Relaxed surfaces of TaSeTe (Cm)

Miller indices refer to the conventional cell with roughly a = 19.0 Å, b = 3.6 Å, c = 9.1 Å, beta = 134.2°. A slab's termination, or an adsorbate's site, needn't be the most stable one. Unless it was free, the lattice is the bulk crystal's, which may come from another functional.

A (001) slab (6 Se, 6 Ta and 6 Te atoms), relaxed in r2SCAN+D4 with the first 6 atoms held:
18
Lattice="3.5652 0 0 1.7826 9.4921 0 0 0 25.2936" pbc="T T F"
Te 1.783 5.275 10.71
Se 3.565 8.524 10.935
Te 3.565 1.999 11.264
Se 3.565 4.475 14.03
Se 1.783 7.405 14.125
Te 1.783 1.212 14.359
Se 1.783 7.491 7.46
Se 1.783 0.95 7.569
Te 3.565 4.24 7.691
Ta 3.565 6.813 9.133
Ta 1.783 2.722 9.317
Ta 1.783 9.477 9.256
Ta 1.783 3.79 15.699
Ta 3.565 6.476 15.803
Ta 1.783 9.157 15.905
Te 3.565 2.241 17.316
Se 1.783 5.489 17.494
Te 3.565 8.463 17.874

A (31-1) slab (12 Se, 12 Ta and 12 Te atoms), relaxed in r2SCAN+D4 with the first 12 atoms held:
36
Lattice="7.4616 0 0 -2.3252 9.6082 0 0 0 26.3511" pbc="T T F"
Ta 0.562 1.331 11.367
Ta 4.292 8.081 11.62
Ta 2.84 5.2 11.85
Se 5.845 0.84 12.574
Te 0.425 3.964 12.625
Se 1.986 7.381 12.689
Te 2.167 1.024 13.702
Se -1.707 7.258 13.662
Te 4.412 4.052 13.762
Ta 4.846 9.41 14.473
Ta 3.44 6.552 14.726
Ta 1.989 3.671 14.956
Te 3.315 4.429 6.985
Se 1.712 1.142 7.127
Te 5.525 7.474 7.059
Ta 1.65 3.027 8.693
Ta 3.672 6.56 8.731
Ta 0.102 0.051 8.813
Se 6.739 2.457 9.408
Te 1.145 5.694 9.5
Se 2.885 8.852 9.464
Te 5.252 5.559 10.59
Se -0.798 8.725 10.587
Te 3.22 2.415 10.681
Te -0.606 2.55 15.67
Se 1.039 5.91 15.722
Se 2.636 8.95 15.667
Se 4.855 5.797 16.875
Te -0.916 8.959 16.868
Te 3.409 2.497 17.094
Ta 4.001 8.073 17.505
Ta 2.46 5.113 17.553
Ta 0.8 2.016 17.799
Se 0.722 4.056 19.146
Se 2.322 7.152 19.069
Te 6.507 0.62 19.314

A (20-1) slab (6 Se, 6 Ta and 6 Te atoms), relaxed in r2SCAN+D4 with the first 6 atoms held:
18
Lattice="3.5652 0 0 -1.7826 7.2455 0 0 0 29.9786" pbc="T T F"
Ta 1.783 1.017 13.153
Se 1.783 6.458 13.245
Te 0 3.108 13.908
Te 1.783 0.877 16.07
Te 1.783 4.982 16.651
Ta 0 2.925 16.837
Te 1.783 4.233 7.082
Te 0 0.83 7.96
Ta 0 5.995 8.196
Se 0 5.353 10.528
Ta 0 0.088 10.783
Se 1.783 1.974 10.817
Se 0 1.989 19.188
Ta 1.783 3.879 19.226
Se 0 5.86 19.54
Ta 0 5.074 21.822
Se 1.783 3.257 21.884
Te 1.783 6.76 23.061

A (31-2) slab (12 Se, 12 Ta and 12 Te atoms), relaxed in r2SCAN+D4 with the first 12 atoms held:
36
Lattice="7.4616 0 0 2.5811 10.5848 0 0 0 26.7976" pbc="T T F"
Ta 4.314 2.857 11.791
Ta 4.913 6.03 11.965
Ta 5.468 9.172 12.148
Se 2.608 6.639 13.089
Te 1.899 2.953 13.247
Se 3.29 10.002 13.153
Te 4.492 0.497 13.526
Te 5.885 3.995 13.709
Se 6.376 7.438 13.658
Ta 3.462 4.866 14.611
Ta 4.062 8.039 14.785
Ta 2.035 0.596 14.968
Te 6.92 9.216 7.338
Se 4.966 2.439 7.449
Se 5.811 5.829 7.481
Ta 4.793 0.622 9.082
Ta 5.567 4.117 9.32
Ta 6.323 7.345 9.375
Se 3.363 4.665 10.256
Se 4.14 8.005 10.289
Te 2.547 1.006 10.358
Te 6.656 1.903 10.646
Se 7.233 5.464 10.762
Te 8.061 8.968 10.769
Te 8.382 5.087 15.922
Se 9.19 8.643 15.928
Se 7.309 1.522 15.988
Te 3.848 2.424 16.428
Se 5.555 9.397 16.522
Te 4.945 6.003 16.665
Ta 3.334 10.08 17.34
Ta 2.526 6.773 17.412
Ta 1.475 2.753 17.473
Se 1.252 1.145 19.284
Te 1.664 4.847 19.263
Te 3.028 8.318 19.504

A (310) slab (12 Se, 12 Ta and 12 Te atoms), relaxed in r2SCAN+D4 with the first 18 atoms held:
36
Lattice="9.0054 0 0 -2.6323 8.8365 0 0 0 23.8766" pbc="T T F"
Te 6.735 3.988 10.248
Se 4.747 0.853 10.308
Ta 3.994 3.209 10.27
Ta 2.123 0.632 10.545
Te 0.296 6.735 10.538
Se 1.484 3.219 10.644
Se 8.512 0.418 10.788
Te 3.881 6.073 10.83
Ta 6.588 6.869 10.786
Te 4.618 3.357 13.047
Se 2.63 0.223 13.107
Ta 1.877 2.578 13.068
Ta 0.006 0.002 13.343
Te 7.184 6.104 13.336
Se -0.634 2.588 13.442
Te 1.764 5.443 13.628
Ta 4.471 6.238 13.584
Se 3.763 8.623 13.586
Se 6.307 1.978 6.74
Te -0.524 4.937 6.693
Te 1.955 7.705 6.991
Se 3.511 3.981 7.807
Ta 6.041 4.196 7.764
Se 1.603 0.991 7.926
Te 5.752 7.023 7.902
Ta 4.128 1.426 7.987
Ta -0.489 7.35 8.061
Ta -0.114 2.081 15.805
Ta 4.346 8.117 15.911
Te 2.644 2.481 15.998
Se -2.11 8.484 15.964
Ta 2.329 5.343 16.159
Te 5.054 5.399 16.257
Se 6.672 1.668 16.799
Se 2.089 7.623 17.033
Te -0.124 4.558 17.102

A (100) slab (6 Se, 6 Ta and 6 Te atoms), relaxed in r2SCAN+D4 with the first 6 atoms held:
18
Lattice="3.5652 0 0 0 9.2203 0 0 0 29.7673" pbc="T T F"
Ta 1.783 7.285 13.32
Se 1.783 0.537 13.382
Te 1.783 4.508 14.224
Te 0 7.321 15.543
Se 0 2.03 16.414
Ta 0 4.518 16.411
Te 0 2.346 7.424
Ta 1.783 1.889 9.467
Se 1.783 8.694 9.661
Te 0 2.807 11.347
Ta 0 9.138 11.603
Se 0 6.505 11.662
Ta 1.783 2.629 18.179
Te 1.783 5.444 18.313
Se 1.783 9.145 18.409
Ta 0 0.536 20.119
Se 0 2.964 20.15
Te 1.783 8.995 22.063

A (101) slab (15 Se, 15 Ta and 15 Te atoms), relaxed in r2SCAN+D4 with the first 25 atoms held:
45
Lattice="3.5652 0 0 0 26.2802 0 0 0 29.3638" pbc="T T F"
Ta 0 19.718 11.706
Se 1.783 25.769 11.812
Te 0 11.647 12.203
Ta 1.783 17.087 12.303
Te 0 22.567 12.407
Se 1.783 8.395 12.803
Ta 0 14.493 12.86
Se 0 5.533 13.445
Te 1.783 19.535 13.763
Ta 1.783 10.528 14.083
Se 0 16.579 14.188
Te 1.783 2.457 14.58
Ta 0 7.897 14.68
Te 1.783 13.377 14.784
Ta 1.783 5.303 15.237
Se 0 25.485 15.179
Se 1.783 22.624 15.822
Te 0 10.345 16.14
Ta 0 1.339 16.459
Se 1.783 7.39 16.565
Te 0 19.548 16.957
Ta 1.783 24.987 17.056
Te 0 4.188 17.161
Se 1.783 16.295 17.556
Ta 0 22.394 17.614
Te 0 4.056 7.573
Se 1.783 0.448 8.071
Se 0 23.819 8.672
Ta 1.783 2.636 9.109
Te 1.783 20.785 9.744
Ta 0 26.119 9.969
Se 0 17.582 10.432
Ta 1.783 23.626 10.486
Se 1.783 14.707 11.069
Te 0 2.477 11.197
Se 0 13.473 18.204
Te 1.783 1.17 18.54
Ta 1.783 18.45 18.861
Se 0 24.482 18.936
Ta 0 15.925 19.384
Te 1.783 21.294 19.568
Ta 1.783 13.118 19.984
Te 0 18.275 20.962
Se 1.783 15.19 21.247
Te 0 11.467 21.261

A (20-3) slab (12 Se, 12 Ta and 12 Te atoms), relaxed in r2SCAN+D4 with the first 16 atoms held:
36
Lattice="3.5652 0 0 1.7826 22.9797 0 0 0 27.8485" pbc="T T F"
Ta 1.783 1.79 11.583
Te 3.565 19.523 12.245
Te 3.565 8.788 12.267
Ta 3.565 4.298 12.447
Te 1.783 22.82 12.652
Se 1.783 12.008 12.886
Ta 1.783 6.859 13.297
Se 1.783 2.889 13.798
Se 3.565 14.789 13.816
Ta 3.565 10.884 14.301
Te 3.565 5.638 14.963
Te 1.783 17.883 14.985
Ta 1.783 13.392 15.165
Te 1.783 8.935 15.37
Se 3.565 21.103 15.604
Ta 3.565 15.953 16.015
Se 3.565 16.626 7.586
Se 1.783 19.525 8.366
Ta 1.783 15.507 9.02
Te 3.565 13.473 9.509
Te 3.565 22.695 9.459
Ta 3.565 18.257 9.764
Se 3.565 2.893 10.165
Ta 1.783 20.767 10.569
Se 1.783 5.682 11.107
Se 1.783 16.754 11.088
Se 3.565 11.993 16.511
Se 3.565 0.906 16.597
Ta 1.783 19.965 17.024
Te 1.783 14.738 17.708
Ta 3.565 22.378 17.888
Te 1.783 4.193 18.122
Te 3.565 18.016 18.121
Ta 3.565 2.18 18.661
Se 1.783 21.091 19.272
Te 1.783 0.96 20.367
